Relaxed structures from a DFT study of the reaction Si (adatom) + In (top layer) → Si (top layer) + In (adatom) (an adatom's exchange into the top layer) on clean InP(110)

They can include metastable forms and reference structures, such as a clean host or a free molecule. Learned potentials proposed many of the starting structures, and made any amorphous part.

A slab (H12In30P30Si), relaxed in r2SCAN+rVV10 with the first 24 atoms held:
73
Lattice="12.4857 0 0 0 11.7716 0 0 0 25" pbc="T T F"
H 0 1.01 6
H 4.162 1.01 6
H 8.324 1.01 6
H 0 6.896 6
H 4.162 6.896 6
H 8.324 6.896 6
H 2.081 3.589 6.261
H 6.243 3.589 6.261
H 10.405 3.589 6.261
H 2.081 9.475 6.261
H 6.243 9.475 6.261
H 10.405 9.475 6.261
In 0 0 7.429
In 4.162 0 7.429
In 8.324 0 7.429
P 2.081 4.414 7.429
P 6.243 4.414 7.429
P 10.405 4.414 7.429
In 0 5.886 7.429
In 4.162 5.886 7.429
In 8.324 5.886 7.429
P 2.081 10.3 7.429
P 6.243 10.3 7.429
P 10.405 10.3 7.429
P 0 1.397 9.526
P 4.171 1.399 9.527
P 8.314 1.399 9.527
In 2.085 2.865 9.476
In 6.243 2.88 9.483
In 10.401 2.864 9.476
P 0 7.265 9.541
P 4.166 7.265 9.543
P 8.319 7.266 9.543
In 2.085 8.736 9.466
In 10.401 8.736 9.466
In 6.242 8.752 9.485
P 2.108 10.217 11.547
P 10.378 10.217 11.547
P 2.087 4.295 11.594
P 6.243 4.303 11.61
P 10.398 4.295 11.594
In 0 5.748 11.581
In 4.164 5.789 11.607
In 8.321 5.789 11.606
P 6.242 10.175 11.613
In 0 11.655 11.55
In 4.186 11.697 11.581
In 8.299 11.696 11.581
P 0 7.373 13.543
P 0.001 1.329 13.652
P 4.147 1.408 13.671
P 8.339 1.407 13.67
In 2.024 2.854 13.732
In 10.462 2.852 13.73
P 4.143 7.261 13.707
P 8.342 7.262 13.705
In 2.1 8.806 13.685
In 10.385 8.805 13.686
In 6.243 2.864 13.761
In 6.242 8.728 13.773
In 0 11.233 15.338
In 4.163 11.282 15.324
In 8.322 11.282 15.324
In 4.115 5.367 15.404
In 8.373 5.371 15.404
In 0.01 6.397 15.839
P 1.976 4.092 15.933
P 10.514 4.098 15.926
P 6.245 4.129 16.001
P 2.092 10.001 15.96
P 6.242 10.038 15.98
P 10.393 10.002 15.96
Si -0.001 4.332 17.27

A slab (H12In30P30Si), relaxed in r2SCAN+rVV10 with the first 24 atoms held:
73
Lattice="12.4857 0 0 0 11.7716 0 0 0 25" pbc="T T F"
H 0 1.01 6
H 4.162 1.01 6
H 8.324 1.01 6
H 0 6.896 6
H 4.162 6.896 6
H 8.324 6.896 6
H 2.081 3.589 6.261
H 6.243 3.589 6.261
H 10.405 3.589 6.261
H 2.081 9.475 6.261
H 6.243 9.475 6.261
H 10.405 9.475 6.261
In 0 0 7.429
In 4.162 0 7.429
In 8.324 0 7.429
P 2.081 4.414 7.429
P 6.243 4.414 7.429
P 10.405 4.414 7.429
In 0 5.886 7.429
In 4.162 5.886 7.429
In 8.324 5.886 7.429
P 2.081 10.3 7.429
P 6.243 10.3 7.429
P 10.405 10.3 7.429
P 4.162 1.397 9.526
P 8.333 1.399 9.527
P 12.475 1.399 9.527
In 2.076 2.864 9.476
In 6.247 2.864 9.476
In 10.404 2.881 9.483
P 4.163 7.266 9.54
P 8.33 7.265 9.544
P 12.481 7.265 9.544
In 2.077 8.735 9.466
In 6.248 8.736 9.466
In 10.405 8.753 9.486
P 2.055 10.219 11.545
P 6.272 10.217 11.548
In 4.164 11.655 11.55
P 2.074 4.295 11.594
P 6.248 4.294 11.594
P 10.404 4.303 11.611
In 4.161 5.747 11.579
In 8.324 5.789 11.608
In 12.482 5.788 11.607
P 10.407 10.176 11.614
In 8.351 11.697 11.582
In 12.462 11.698 11.581
P 4.16 7.378 13.537
P 4.165 1.328 13.652
P 0.018 1.408 13.671
P 8.312 1.409 13.672
In 2.143 2.853 13.731
In 6.188 2.852 13.731
P 0.019 7.26 13.707
P 8.305 7.26 13.709
In 2.058 8.808 13.682
In 6.263 8.806 13.686
In 10.409 2.865 13.762
In 10.404 8.727 13.774
In 4.161 11.231 15.338
In 8.325 11.281 15.325
In 12.483 11.281 15.324
In 0.051 5.369 15.407
In 8.281 5.369 15.41
In 4.157 6.393 15.826
P 2.197 4.099 15.927
P 6.132 4.104 15.924
P 10.41 4.129 16.003
P 2.068 10 15.958
P 6.253 10.001 15.961
P 10.404 10.037 15.981
Si 4.166 4.345 17.274

A slab (H12In30P30Si), relaxed in r2SCAN+rVV10 with the first 24 atoms held:
73
Lattice="12.4857 0 0 0 11.7716 0 0 0 25" pbc="T T F"
H 0 1.01 6
H 4.162 1.01 6
H 8.324 1.01 6
H 0 6.896 6
H 4.162 6.896 6
H 8.324 6.896 6
H 2.081 3.589 6.261
H 6.243 3.589 6.261
H 10.405 3.589 6.261
H 2.081 9.475 6.261
H 6.243 9.475 6.261
H 10.405 9.475 6.261
In 0 0 7.429
In 4.162 0 7.429
In 8.324 0 7.429
P 2.081 4.414 7.429
P 6.243 4.414 7.429
P 10.405 4.414 7.429
In 0 5.886 7.429
In 4.162 5.886 7.429
In 8.324 5.886 7.429
P 2.081 10.3 7.429
P 6.243 10.3 7.429
P 10.405 10.3 7.429
P 0 1.4 9.528
P 4.159 1.387 9.536
P 8.326 1.387 9.536
In 2.082 2.869 9.483
In 6.243 2.855 9.461
In 10.404 2.869 9.483
P 0 7.263 9.541
P 4.159 7.274 9.534
P 8.326 7.274 9.534
In 2.076 8.745 9.473
In 6.243 8.746 9.478
In 10.41 8.745 9.473
P 6.243 4.335 11.548
P 2.077 4.292 11.611
P 10.409 4.292 11.611
In 0 5.783 11.6
In 4.135 5.789 11.592
In 8.351 5.789 11.592
P 2.054 10.196 11.579
P 6.243 10.192 11.591
P 10.431 10.195 11.579
In 0 11.715 11.593
In 4.143 11.653 11.573
In 8.342 11.653 11.573
In 6.243 2.752 13.537
P 4.142 7.285 13.639
P 8.343 7.285 13.639
P 0 1.428 13.689
P 4.134 1.356 13.673
P 8.351 1.356 13.673
P 0 7.263 13.688
In 6.243 8.731 13.726
In 2.073 8.759 13.723
In 10.412 8.759 13.723
In 2.099 2.909 13.797
In 10.387 2.909 13.796
In 4.163 11.224 15.328
In 8.323 11.224 15.329
In 0 11.28 15.315
In -0.001 5.401 15.397
P 6.241 4.218 15.629
In 4.012 5.675 15.594
In 8.472 5.675 15.595
P 2.077 4.151 16.042
P 10.408 4.151 16.041
P 2.066 10.011 15.966
P 6.243 9.979 15.972
P 10.42 10.011 15.966
Si 6.243 5.997 16.981

A slab (H12In30P30Si), relaxed in r2SCAN+rVV10 with the first 24 atoms held:
73
Lattice="12.4857 0 0 0 11.7716 0 0 0 25" pbc="T T F"
H 0 1.01 6
H 4.162 1.01 6
H 8.324 1.01 6
H 0 6.896 6
H 4.162 6.896 6
H 8.324 6.896 6
H 2.081 3.589 6.261
H 6.243 3.589 6.261
H 10.405 3.589 6.261
H 2.081 9.475 6.261
H 6.243 9.475 6.261
H 10.405 9.475 6.261
In 0 0 7.429
In 4.162 0 7.429
In 8.324 0 7.429
P 2.081 4.414 7.429
P 6.243 4.414 7.429
P 10.405 4.414 7.429
In 0 5.886 7.429
In 4.162 5.886 7.429
In 8.324 5.886 7.429
P 2.081 10.3 7.429
P 6.243 10.3 7.429
P 10.405 10.3 7.429
P 0.004 1.379 9.542
P 4.158 1.379 9.542
P 8.324 1.399 9.523
In 2.081 2.865 9.486
In 6.231 2.856 9.467
In 10.417 2.856 9.466
P 0.008 7.279 9.536
P 4.153 7.279 9.536
P 8.324 7.276 9.529
In 6.242 8.747 9.473
In 10.405 8.747 9.473
In 2.081 8.77 9.493
In 8.324 5.733 11.543
P 2.081 4.279 11.617
P 6.227 4.291 11.568
P 10.421 4.291 11.568
In 0.009 5.779 11.578
In 4.153 5.779 11.578
P 2.081 10.233 11.605
P 6.251 10.194 11.588
P 10.397 10.194 11.588
In 4.18 11.705 11.626
In 8.324 11.688 11.566
In 12.468 11.706 11.626
P 8.323 1.429 13.644
P 0 7.29 13.645
P 4.162 7.29 13.645
P 4.216 1.418 13.737
P 12.431 1.419 13.737
P 8.324 7.13 13.65
In 6.294 8.686 13.679
In 10.354 8.686 13.679
In 2.081 8.75 13.715
In 2.081 2.847 13.789
In 6.296 2.978 13.792
In 10.351 2.978 13.791
In 0.003 11.226 15.323
In 4.159 11.226 15.323
In 8.324 11.307 15.266
In 4.23 5.43 15.356
In 12.418 5.43 15.356
Si 8.324 5.941 15.615
P 6.529 4.471 15.859
P 10.119 4.471 15.859
P 6.298 9.978 15.92
P 10.349 9.978 15.92
P 2.081 4.205 15.969
P 2.081 9.981 15.98
In 8.324 8.164 17.516
